Relaxed structures from a DFT study of an interstitial O2 molecule in amorphous In-Ga-Zn oxide (In:Ga:Zn = 3:1:1)

They can include metastable forms and reference structures, such as a clean host or a free molecule. Learned potentials proposed many of the starting structures, and made any amorphous part.

A periodic cell (Ga14In42O100Zn14, net moment 2 μB), relaxed in r2SCAN:
170
Lattice="13.0419 0 0 0 13.0419 0 0 0 13.0419" pbc="T T T"
In 4.762 0.66 0.009
O 13.019 12.191 0.074
In 7.912 12.6 0.125
O 3.019 4.236 0.162
O 1.679 6.928 0.203
In 6.827 9.672 0.365
O 9.935 12.305 0.467
O 9.023 9.481 0.744
O 11.307 1.56 0.791
In 5.026 4.449 0.777
O 4.981 6.569 0.81
O 7.495 4.456 0.925
In 3.318 8.156 0.904
O 11.28 4.595 1.033
In 12.919 6.062 0.955
O 6.171 11.647 0.988
O 5.644 2.453 1.132
O 1.373 2.294 1.249
Ga 9.425 4.861 1.344
In 1.45 11.025 1.323
In 12.485 2.974 1.733
O 3.883 0.514 1.838
O 8.071 1.01 1.781
In 6.885 6.848 1.884
Ga 7.422 2.804 1.954
O 9.086 6.577 2.05
Zn 2.327 3.926 2.057
O 3.321 10.175 2.073
In 9.957 10.762 2.063
O 6.586 8.862 2.374
Zn 2.081 1.032 2.51
In 10.075 1.219 2.539
O 9.261 3.368 2.499
O 0.604 4.64 2.494
In 4.732 11.729 2.482
O 12.862 10.342 2.554
O 4.063 4.22 2.732
O 12.724 7.149 2.778
O 3.144 7.409 2.826
O 1.495 12.375 2.899
In 4.711 2.055 3.218
O 10.868 12.372 3.209
O 8.28 11.401 3.338
O 10.333 9.258 3.507
Zn 7.439 0.222 3.598
O 11.641 2.334 3.571
O 6.627 2.728 3.65
O 6.258 5.883 3.615
Zn 9.653 7.481 3.587
In 12.35 8.898 3.848
O 5.569 0.123 3.856
Ga 0.059 5.743 3.895
In 3.536 9.146 3.894
In 12.816 12.038 3.893
O 2.818 1.97 4.032
In 4.148 5.944 4
In 7.118 9.837 4.167
O 5.078 10.541 4.275
Zn 10.339 3.756 4.362
O 9.026 0.849 4.584
O 11.507 5.308 4.677
In 6.645 4.294 5.014
O 1.52 5.769 5.065
In 9.766 11.91 5.133
O 1.955 9.7 5.161
O 8.679 4.021 5.348
Zn 12.363 1.956 5.383
O 3.755 7.569 5.381
O 9.517 7.357 5.5
Zn 4.981 12.138 5.484
O 0.351 0.252 5.594
O 4.662 4.611 5.578
O 12.755 7.917 5.592
O 11.746 11.202 5.616
O 6.731 8.426 5.657
O 8.419 10.523 5.931
In 2.307 1.331 5.985
O 0.884 2.871 5.992
In 1.755 7.735 6.05
O 3.148 12.48 5.972
Zn 8.665 5.766 6.203
O 10.889 2.686 6.342
Ga 1.162 4.575 6.436
In 11.334 6.641 6.382
In 8.953 1.879 6.468
Zn 5.038 8.51 6.466
Ga 2.587 10.843 6.512
Zn 8.449 8.691 6.573
O 6.249 12.811 6.704
O 4.092 2.136 6.84
O 6.968 2.519 6.943
Ga 12.813 12.05 6.899
O 6.988 5.564 7.097
Ga 4.149 3.979 7.203
O 4.193 10.201 7.162
O 9.337 12.892 7.208
Zn 7.697 11.716 7.312
Ga 5.631 1.307 7.422
O 12.748 5.26 7.393
O 10.01 5.458 7.59
O 1.076 10.913 7.553
O 2.455 4.475 7.714
O 1.679 7.453 8.065
In 11.204 3.741 8.173
O 4.632 7.739 8.26
O 12.162 12.943 8.338
O 11.376 7.778 8.426
O 8.333 8.074 8.387
In 7.355 3.965 8.463
O 1.829 1.237 8.617
O 9.271 2.805 8.621
In 6.518 6.945 8.649
O 5.203 4.18 8.692
O 6.889 10.901 8.889
Zn 1.613 3.178 8.963
In 12.989 6.544 9.044
In 4.925 9.902 9.132
O 5.263 1.014 9.224
O 9.966 10.522 9.235
In 10.263 12.578 9.164
O 12.71 2.782 9.25
In 9.677 6.591 9.36
Ga 3.004 7.592 9.372
Zn 1.285 10.324 9.411
Ga 0.027 0.96 9.636
Ga 11.133 9.191 9.649
In 3.299 0.257 9.754
O 7.822 5.653 9.86
O 11.349 5.33 9.953
O 2.964 9.384 9.951
O 8.533 0.285 10.099
In 8.145 9.595 10.081
O 6.291 8.456 10.23
O 1.566 12.062 10.208
Ga 8.765 2.075 10.297
O 12.817 9.427 10.28
In 6.521 12.508 10.295
O 7.101 2.959 10.371
O 4.534 11.616 10.393
In 4.842 3.223 10.504
O 2.636 3.824 10.499
O 1.196 6.945 10.561
O 3.824 6.662 10.748
O 11.421 0.322 10.82
O 9.81 8.267 10.764
O 0.809 1.245 11.372
O 3.747 1.628 11.493
O 9.553 3.115 11.582
In 2.294 5.568 11.705
O 7.513 10.897 11.688
In 11.253 4.375 11.822
In 7.788 4.523 11.752
O 5.662 4.782 11.787
In 5.533 7.186 11.822
Zn 3.506 10.447 11.806
O 11.021 10.558 11.938
Ga 1.305 12.593 11.936
O 6.546 0.614 12.037
In 0.455 8.352 11.98
In 1.858 2.748 12.228
O 0.287 4.417 12.364
O 9.493 5.603 12.496
Ga 11.441 0.12 12.679
O 4.753 9.104 12.666
O 11.807 7.388 12.794
O 2.882 12.131 12.797
O 7.367 7.562 12.861
In 9.63 7.699 12.895
O 1.848 9.594 12.852
O 11.584 10.04 12.878

A periodic cell (Ga14In42O100Zn14, net moment 2 μB), relaxed in HSE06:
170
Lattice="13.0419 0 0 0 13.0419 0 0 0 13.0419" pbc="T T T"
O 3.02 4.237 0.134
O 13.002 12.179 0.062
In 7.907 12.586 0.133
O 1.681 6.926 0.207
In 6.859 9.652 0.373
O 9.915 12.294 0.487
O 9.045 9.465 0.739
O 11.299 1.538 0.821
In 5.014 4.471 0.774
O 4.999 6.574 0.809
O 7.521 4.423 0.897
In 12.914 6.052 0.94
In 3.306 8.174 0.905
O 11.276 4.58 1.014
O 6.255 11.585 1.04
O 5.633 2.482 1.12
O 1.353 2.32 1.218
Ga 9.424 4.854 1.339
In 1.448 11.042 1.328
In 12.466 2.964 1.739
O 3.913 0.505 1.805
O 8.078 1.013 1.786
Ga 7.437 2.802 1.944
In 6.891 6.855 1.88
Zn 2.319 3.938 2.032
O 9.067 6.552 2.061
O 3.313 10.208 2.089
In 9.899 10.758 2.09
Zn 2.101 1.042 2.442
O 6.653 8.85 2.39
In 4.76 11.722 2.447
O 9.266 3.368 2.506
O 0.587 4.628 2.48
In 10.075 1.201 2.557
O 12.948 10.321 2.625
O 4.052 4.248 2.717
O 12.725 7.116 2.765
O 3.19 7.439 2.819
O 1.409 12.44 2.847
In 4.727 2.055 3.184
O 10.853 12.347 3.22
O 8.276 11.388 3.378
O 10.352 9.233 3.475
Zn 7.447 0.214 3.602
O 11.63 2.328 3.572
O 6.619 2.742 3.624
O 6.264 5.884 3.601
Zn 9.634 7.474 3.592
O 5.568 0.124 3.816
In 12.347 8.852 3.817
Ga 0.051 5.718 3.887
In 3.52 9.167 3.899
In 12.8 12.026 3.908
O 2.842 1.973 3.971
In 4.172 5.958 3.989
In 7.103 9.836 4.185
O 5.077 10.54 4.251
Zn 10.319 3.752 4.362
O 9.029 0.84 4.606
O 11.506 5.297 4.682
In 6.653 4.3 4.98
O 1.496 5.766 5.066
O 1.978 9.683 5.199
In 9.765 11.918 5.164
Zn 12.359 1.966 5.391
O 8.658 4.024 5.357
O 3.745 7.563 5.367
Zn 4.971 12.151 5.445
O 9.52 7.342 5.506
O 0.355 0.257 5.594
O 4.689 4.609 5.565
O 12.755 7.912 5.578
O 11.735 11.248 5.645
O 6.725 8.45 5.676
In 2.322 1.324 5.892
O 0.909 2.866 5.948
O 8.434 10.524 5.944
O 3.136 12.47 5.935
In 1.751 7.72 6.049
Zn 8.666 5.755 6.235
O 10.877 2.681 6.358
Ga 1.157 4.564 6.43
In 11.344 6.636 6.372
In 8.95 1.868 6.493
Zn 5.018 8.504 6.469
Ga 2.594 10.847 6.531
Zn 8.459 8.689 6.57
O 6.257 12.806 6.653
O 4.091 2.102 6.803
Ga 12.82 12.078 6.917
O 6.976 2.491 6.972
O 6.989 5.566 7.133
Ga 4.151 3.941 7.167
O 4.19 10.202 7.186
O 9.332 12.899 7.238
Zn 7.683 11.715 7.312
Ga 5.63 1.278 7.412
O 12.755 5.257 7.396
O 10.037 5.473 7.593
O 1.083 10.939 7.563
O 2.464 4.439 7.683
O 1.7 7.417 8.057
In 11.191 3.747 8.175
O 4.661 7.739 8.272
O 11.392 7.78 8.432
O 8.347 8.082 8.397
O 12.158 12.945 8.367
In 7.326 3.954 8.469
O 9.258 2.828 8.627
O 1.821 1.231 8.684
O 5.181 4.121 8.675
In 6.548 6.964 8.659
O 6.889 10.901 8.901
Zn 1.62 3.17 8.952
In 12.992 6.542 9.039
In 4.928 9.907 9.145
O 5.262 0.93 9.193
O 12.7 2.795 9.233
In 10.259 12.58 9.19
O 9.975 10.529 9.27
In 9.682 6.593 9.356
Ga 3.026 7.593 9.358
Zn 1.284 10.327 9.421
Ga 0.019 0.987 9.643
Ga 11.137 9.186 9.654
In 3.308 0.25 9.77
O 7.832 5.653 9.857
O 2.972 9.374 9.939
O 11.347 5.343 9.953
O 8.526 0.302 10.109
In 8.149 9.601 10.086
O 6.299 8.459 10.236
O 1.612 12.041 10.24
Ga 8.75 2.092 10.295
O 12.814 9.427 10.297
In 6.521 12.497 10.303
O 7.083 2.971 10.382
O 4.542 11.601 10.414
In 4.802 3.3 10.521
O 2.612 3.856 10.5
O 1.181 6.945 10.56
O 11.404 0.328 10.839
O 3.824 6.669 10.752
O 9.81 8.262 10.759
O 0.8 1.249 11.379
O 3.752 1.67 11.464
O 9.55 3.139 11.566
In 7.79 4.533 11.743
In 2.29 5.591 11.704
O 7.525 10.886 11.692
In 11.237 4.399 11.814
O 5.666 4.802 11.792
In 5.523 7.214 11.83
Zn 3.501 10.466 11.82
Ga 1.289 12.598 11.94
In 0.463 8.346 11.98
O 11.021 10.537 11.97
O 6.527 0.57 12.06
In 1.813 2.782 12.205
O 0.269 4.437 12.345
O 9.491 5.617 12.496
Ga 11.424 0.111 12.695
O 4.747 9.105 12.689
O 11.819 7.397 12.802
O 2.857 12.143 12.81
O 7.363 7.567 12.861
In 9.639 7.697 12.882
O 1.837 9.586 12.877
O 11.58 10.049 12.901
In 4.75 0.748 13.029

A periodic cell (Ga14In42O100Zn14, charge -1, net moment 1 μB), relaxed in r2SCAN:
170
Lattice="13.0419 0 0 0 13.0419 0 0 0 13.0419" pbc="T T T"
In 4.707 0.643 0.033
In 7.898 12.601 0.137
O 3.059 4.263 0.153
O 1.685 6.945 0.23
In 6.827 9.653 0.37
O 9.907 12.2 0.395
O 11.321 1.451 0.844
In 5.055 4.445 0.815
O 4.984 6.571 0.846
O 8.968 9.402 0.798
In 3.307 8.204 0.921
O 7.505 4.42 0.954
In 12.981 5.982 0.968
O 6.189 11.626 0.998
O 11.304 4.519 1.053
O 1.441 2.323 1.216
O 5.632 2.428 1.18
O 11.99 10.038 1.157
In 1.328 11.06 1.312
Ga 9.448 4.835 1.378
In 12.527 2.882 1.728
O 8.111 0.981 1.805
O 3.867 0.476 1.895
In 6.931 6.854 1.87
Ga 7.439 2.77 1.983
Zn 2.356 3.929 2.047
In 9.962 10.716 2.022
O 9.12 6.548 2.102
O 3.278 10.303 2.093
O 6.567 8.851 2.379
O 0.776 12.779 2.374
O 9.278 3.337 2.524
O 0.618 4.595 2.526
In 4.791 11.71 2.507
Zn 2.086 1.007 2.57
In 10.123 1.154 2.599
O 12.694 7.105 2.749
O 4.071 4.238 2.769
O 3.104 7.481 2.837
O 0.654 10.285 3.223
O 10.907 12.259 3.242
In 4.72 2.036 3.268
O 8.286 11.349 3.346
O 10.434 9.264 3.538
Zn 7.481 0.172 3.613
O 11.662 2.326 3.588
O 6.295 5.894 3.592
Zn 9.728 7.489 3.598
O 6.639 2.722 3.677
In 12.428 8.867 3.814
O 5.617 0.105 3.863
Ga 0.076 5.73 3.909
In 3.357 9.252 3.908
In 4.192 6.02 3.973
In 12.883 12.054 4.029
O 2.83 1.896 4.074
In 7.091 9.802 4.177
Zn 10.358 3.762 4.334
O 5.058 10.509 4.302
O 9.075 0.811 4.59
O 11.523 5.304 4.697
In 6.674 4.32 4.998
O 1.553 5.757 5.062
In 9.798 11.853 5.132
O 8.71 4.038 5.336
Zn 12.425 1.99 5.378
O 3.79 7.606 5.355
O 2.043 9.664 5.44
O 9.548 7.375 5.513
Zn 5.002 12.124 5.496
O 4.726 4.728 5.588
O 12.814 7.866 5.571
O 0.407 0.284 5.667
O 6.736 8.422 5.699
O 11.754 11.292 5.766
O 8.432 10.508 5.944
O 3.142 12.451 5.855
O 0.935 2.891 5.984
In 2.391 1.35 6.113
In 1.809 7.681 6.098
Zn 8.696 5.776 6.192
O 10.934 2.685 6.358
In 11.372 6.662 6.393
In 9.014 1.87 6.467
Ga 1.205 4.582 6.454
Zn 5.017 8.585 6.464
O 4.297 2.196 6.642
Zn 8.463 8.683 6.586
Ga 2.649 10.897 6.655
O 6.295 12.822 6.673
O 7.078 2.524 6.977
Ga 12.848 12.144 7.016
O 7.042 5.567 7.124
Ga 4.223 3.998 7.172
O 4.299 10.308 7.249
O 9.33 12.888 7.217
Zn 7.69 11.693 7.308
Ga 5.72 1.328 7.404
O 12.791 5.279 7.414
O 10.037 5.488 7.586
O 2.525 4.457 7.699
O 1.116 11.019 7.654
O 1.71 7.423 8.107
In 11.232 3.785 8.164
O 2.177 1.293 8.345
O 4.647 7.766 8.264
O 8.349 8.096 8.411
In 7.415 3.97 8.491
O 11.405 7.81 8.455
O 12.145 12.999 8.47
In 6.53 6.955 8.646
O 9.349 2.809 8.663
O 5.252 4.167 8.69
Zn 1.712 3.093 8.934
O 6.938 10.918 8.921
In 13.012 6.56 9.082
O 5.336 1.027 9.2
O 12.774 2.821 9.208
In 4.975 9.906 9.202
In 10.187 12.582 9.151
O 9.984 10.543 9.32
In 9.693 6.622 9.354
Ga 3.031 7.605 9.402
Zn 1.309 10.326 9.469
In 3.373 0.265 9.698
Ga 11.163 9.217 9.698
Ga 12.708 1.108 9.853
O 11.361 5.342 9.931
O 7.852 5.672 9.875
O 3.001 9.389 9.979
O 8.518 0.327 10.13
In 8.161 9.598 10.123
O 1.738 12.058 10.182
O 6.309 8.447 10.253
O 12.827 9.481 10.327
In 6.543 12.536 10.317
Ga 8.838 2.109 10.352
O 7.148 2.973 10.397
O 4.588 11.63 10.438
In 4.869 3.241 10.513
O 2.652 3.833 10.489
O 1.206 7.002 10.602
O 3.85 6.641 10.748
O 9.838 8.283 10.786
O 11.224 0.494 10.875
O 0.836 1.261 11.294
O 3.762 1.636 11.475
O 9.601 3.189 11.61
In 2.292 5.589 11.713
O 7.515 10.894 11.71
In 7.806 4.54 11.778
O 5.683 4.782 11.813
Zn 3.497 10.481 11.834
In 11.267 4.558 11.868
In 5.531 7.173 11.852
Ga 1.339 12.6 11.861
O 6.512 0.618 12.08
In 0.394 8.382 12.053
In 1.89 2.763 12.213
O 0.332 4.413 12.351
O 9.465 5.628 12.563
O 11.81 7.055 12.628
Ga 11.402 0.027 12.708
O 4.751 9.111 12.679
O 12.95 12.044 12.81
O 2.87 12.182 12.812
O 7.369 7.537 12.854
In 9.71 7.724 12.899
O 1.861 9.609 12.893
O 11.728 9.565 12.992

A periodic cell (Ga14In42O100Zn14, charge -1, net moment 1 μB), relaxed in HSE06:
170
Lattice="13.0419 0 0 0 13.0419 0 0 0 13.0419" pbc="T T T"
O 3.052 4.271 0.121
O 1.669 6.966 0.242
In 7.895 12.575 0.151
In 6.869 9.627 0.388
O 9.903 12.199 0.416
In 5.036 4.468 0.816
O 4.996 6.572 0.848
O 9.007 9.387 0.796
O 11.319 1.445 0.87
O 7.523 4.396 0.928
In 3.287 8.225 0.923
O 11.293 4.524 1.046
In 12.955 6.007 0.973
O 11.983 10.061 1.128
O 6.285 11.548 1.071
O 1.41 2.343 1.194
O 5.616 2.463 1.152
In 1.298 11.055 1.337
Ga 9.437 4.83 1.379
In 12.502 2.893 1.739
O 3.886 0.492 1.849
O 8.115 0.982 1.802
In 6.934 6.851 1.87
Ga 7.441 2.764 1.961
Zn 2.337 3.947 2.016
In 9.969 10.707 2.036
O 9.093 6.517 2.129
O 3.252 10.324 2.111
O 6.633 8.829 2.397
O 0.81 12.762 2.414
Zn 2.098 1.02 2.523
O 9.275 3.333 2.526
O 0.598 4.603 2.509
In 4.786 11.715 2.452
In 10.116 1.152 2.613
O 4.043 4.257 2.755
O 12.719 7.104 2.77
O 3.161 7.506 2.832
In 4.721 2.032 3.24
O 0.599 10.292 3.234
O 10.902 12.263 3.25
O 8.314 11.335 3.377
O 10.45 9.24 3.521
Zn 7.487 0.151 3.604
O 11.65 2.328 3.592
O 6.62 2.732 3.641
O 6.286 5.884 3.574
Zn 9.714 7.483 3.607
O 5.612 0.104 3.8
In 12.426 8.851 3.837
Ga 0.073 5.714 3.91
In 3.387 9.254 3.913
In 4.204 6.019 3.971
In 12.867 12.062 4.04
O 2.852 1.87 4.053
In 7.09 9.812 4.181
Zn 10.339 3.763 4.34
O 5.065 10.518 4.258
O 9.073 0.801 4.607
O 11.527 5.297 4.703
In 6.682 4.319 4.954
O 1.528 5.76 5.076
In 9.794 11.854 5.142
O 8.686 4.05 5.335
Zn 12.417 1.999 5.393
O 3.779 7.585 5.353
O 2.064 9.646 5.431
Zn 4.988 12.149 5.435
O 9.552 7.352 5.526
O 4.757 4.718 5.578
O 12.809 7.875 5.601
O 0.398 0.283 5.676
O 6.734 8.446 5.698
O 11.742 11.316 5.774
O 0.952 2.888 5.95
O 3.144 12.444 5.863
O 8.453 10.503 5.953
In 2.401 1.344 6.094
In 1.806 7.677 6.103
Zn 8.691 5.761 6.233
O 10.916 2.681 6.376
In 11.378 6.647 6.391
In 9.015 1.844 6.491
Ga 1.201 4.571 6.456
Zn 5.012 8.554 6.47
O 4.324 2.165 6.609
Zn 8.468 8.677 6.582
Ga 2.651 10.888 6.649
O 6.33 12.814 6.577
O 7.099 2.494 7.008
Ga 12.843 12.148 7.026
Ga 4.234 3.958 7.141
O 7.041 5.563 7.171
O 4.281 10.275 7.258
Zn 7.679 11.684 7.302
O 9.327 12.889 7.251
Ga 5.74 1.283 7.374
O 12.795 5.265 7.427
O 10.062 5.492 7.596
O 1.116 11.017 7.642
O 2.539 4.412 7.669
O 1.734 7.371 8.105
In 11.217 3.78 8.177
O 2.225 1.295 8.325
O 4.678 7.75 8.279
O 8.36 8.094 8.419
In 7.387 3.951 8.507
O 11.415 7.804 8.473
O 12.137 12.976 8.496
O 9.338 2.823 8.684
O 5.23 4.118 8.681
In 6.561 6.962 8.668
Zn 1.709 3.071 8.922
O 6.941 10.906 8.924
O 5.367 0.895 9.138
In 13.012 6.553 9.081
O 12.759 2.799 9.19
In 4.977 9.906 9.199
In 10.177 12.573 9.178
O 9.984 10.542 9.347
In 9.7 6.618 9.356
Ga 3.056 7.604 9.387
Zn 1.315 10.343 9.47
In 3.404 0.262 9.678
Ga 11.164 9.214 9.704
Ga 12.684 1.103 9.867
O 11.359 5.342 9.945
O 7.866 5.666 9.88
O 3.005 9.38 9.962
In 8.161 9.595 10.126
O 8.52 0.333 10.159
O 1.77 12.071 10.184
O 6.31 8.446 10.262
O 12.824 9.501 10.327
In 6.549 12.512 10.325
Ga 8.81 2.12 10.359
O 7.124 2.985 10.418
O 4.598 11.605 10.438
In 4.795 3.37 10.54
O 2.597 3.884 10.487
O 1.163 7.017 10.615
O 3.831 6.651 10.766
O 9.835 8.275 10.781
O 11.228 0.477 10.899
O 0.851 1.271 11.274
O 3.77 1.699 11.415
O 9.591 3.197 11.61
In 2.256 5.628 11.722
O 7.53 10.87 11.717
In 7.807 4.548 11.774
O 5.685 4.824 11.819
Zn 3.516 10.501 11.842
In 11.245 4.554 11.87
In 5.515 7.199 11.866
Ga 1.364 12.618 11.858
O 6.486 0.55 12.107
In 0.385 8.412 12.051
In 1.835 2.806 12.193
O 0.304 4.44 12.35
O 9.466 5.639 12.563
Ga 11.403 0.023 12.732
O 11.808 7.12 12.674
O 4.742 9.111 12.707
O 12.986 12.092 12.836
O 2.911 12.223 12.78
O 7.361 7.542 12.86
In 9.711 7.723 12.882
O 1.848 9.632 12.908
In 4.672 0.729 13.028
O 11.749 9.662 12.957

A periodic cell (Ga14In42O100Zn14, charge -2), relaxed in r2SCAN:
170
Lattice="13.0419 0 0 0 13.0419 0 0 0 13.0419" pbc="T T T"
In 4.606 0.667 0.012
O 3.055 4.248 0.149
In 7.935 12.786 0.065
O 1.709 6.939 0.225
In 6.947 9.682 0.38
O 9.909 12.148 0.463
O 9.109 9.434 0.716
In 5.046 4.474 0.809
O 4.979 6.617 0.818
O 11.4 1.393 0.894
In 3.343 8.187 0.923
O 11.365 4.505 0.98
In 12.971 6.034 0.977
O 5.604 2.427 1.108
O 7.335 4.703 1.089
O 6.363 11.6 1.077
O 1.453 2.324 1.219
Ga 9.481 4.785 1.294
In 1.456 11.11 1.322
Ga 7.475 2.765 1.779
In 12.544 2.869 1.775
O 3.893 0.429 1.899
O 8.089 0.928 1.897
In 6.964 6.775 1.884
Zn 2.37 3.946 2.036
O 9.246 6.544 2.001
O 3.312 10.315 2.145
In 9.867 10.737 2.094
O 6.735 8.803 2.392
O 9.287 3.382 2.503
O 0.625 4.592 2.515
In 4.896 11.702 2.501
O 0.921 12.762 2.467
Zn 2.14 1.065 2.596
In 10.097 1.176 2.592
O 4.086 4.268 2.755
O 12.769 7.104 2.805
O 3.18 7.471 2.847
O 0.159 10.302 2.809
In 4.778 2.044 3.221
O 10.856 12.282 3.245
O 6.688 2.748 3.544
O 10.398 9.204 3.482
O 8.285 11.347 3.451
O 11.635 2.334 3.621
Zn 9.742 7.402 3.6
Zn 7.474 0.213 3.652
O 6.328 5.945 3.693
O 5.611 0.115 3.907
Ga 0.09 5.691 3.92
In 12.391 8.844 3.888
In 3.489 9.212 3.924
In 4.227 6.002 4.011
In 12.82 12.048 3.967
O 2.905 1.949 4.066
In 7.15 9.742 4.227
Zn 10.325 3.782 4.281
O 5.132 10.494 4.301
O 9.078 0.843 4.608
O 11.517 5.29 4.677
In 6.687 4.24 4.981
O 1.536 5.76 5.093
O 1.93 9.68 5.23
In 9.775 11.872 5.171
O 8.732 4.035 5.344
O 3.761 7.603 5.39
Zn 12.367 2.015 5.466
O 9.553 7.303 5.524
Zn 4.973 12.115 5.5
O 0.366 0.279 5.637
O 4.735 4.69 5.59
O 12.75 7.871 5.642
O 11.758 11.248 5.715
O 6.745 8.389 5.76
O 3.092 12.415 5.777
O 0.952 2.903 5.878
O 8.463 10.446 5.983
In 2.36 1.33 6.065
In 1.761 7.702 6.061
Zn 8.686 5.728 6.272
In 11.357 6.553 6.434
In 8.99 1.892 6.464
O 10.947 2.668 6.513
Ga 1.165 4.562 6.479
Zn 5.028 8.519 6.499
Ga 2.563 10.855 6.541
O 4.229 2.163 6.648
Zn 8.497 8.63 6.628
O 6.952 2.565 6.8
O 6.217 12.767 6.755
Ga 12.816 12.137 6.982
Ga 4.201 3.965 7.162
O 7.021 5.559 7.168
O 4.178 10.23 7.185
O 9.318 12.835 7.161
Zn 7.677 11.663 7.3
Ga 5.686 1.336 7.384
O 12.786 5.267 7.448
O 1.073 10.97 7.603
O 2.51 4.443 7.699
O 10.025 5.419 7.697
O 1.716 7.501 8.08
O 2.154 1.257 8.309
O 4.646 7.757 8.297
In 11.062 3.655 8.448
O 11.4 7.844 8.437
O 12.114 12.985 8.439
O 9.088 2.654 8.486
In 7.371 3.917 8.476
O 8.361 8.064 8.451
O 5.226 4.116 8.688
In 6.538 6.936 8.693
Zn 1.712 3.063 8.921
O 6.89 10.855 8.884
In 13.035 6.614 9.048
In 4.938 9.893 9.141
In 10.165 12.535 9.114
O 5.307 1.076 9.202
O 12.822 2.755 9.203
O 9.97 10.499 9.297
In 9.704 6.606 9.428
Ga 3.006 7.622 9.423
Zn 1.281 10.348 9.448
In 3.332 0.248 9.67
Ga 11.153 9.193 9.719
Ga 12.665 1.059 9.889
O 7.834 5.67 9.918
O 8.457 0.27 9.975
O 2.968 9.413 9.986
O 11.481 5.576 10.052
In 8.156 9.59 10.13
O 1.62 12.105 10.164
O 6.296 8.46 10.259
In 6.516 12.492 10.269
Ga 8.846 2.039 10.417
O 7.198 2.998 10.421
O 12.804 9.518 10.397
O 4.529 11.618 10.358
In 4.871 3.165 10.501
O 2.643 3.824 10.477
O 10.348 3.16 10.569
O 1.264 7.034 10.575
O 3.865 6.684 10.767
O 9.842 8.277 10.833
O 11.258 0.265 10.889
O 0.71 1.239 11.42
O 3.665 1.61 11.439
In 2.329 5.583 11.701
O 7.532 10.91 11.679
In 11.377 4.419 11.793
In 7.69 4.564 11.816
O 5.597 4.754 11.789
Zn 3.525 10.474 11.813
In 5.543 7.241 11.864
Ga 1.238 12.554 11.876
O 6.327 0.506 12.026
In 0.481 8.39 12.037
In 1.861 2.762 12.197
O 8.899 1.628 12.327
O 0.394 4.489 12.33
O 9.511 5.481 12.48
O 4.786 9.167 12.71
O 7.416 7.545 12.849
O 2.818 12.169 12.787
Ga 11.381 13.003 12.751
O 11.853 7.45 12.898
In 9.689 7.639 12.935
O 1.902 9.604 12.912
O 12.916 11.895 12.898
O 8.443 2.848 12.999
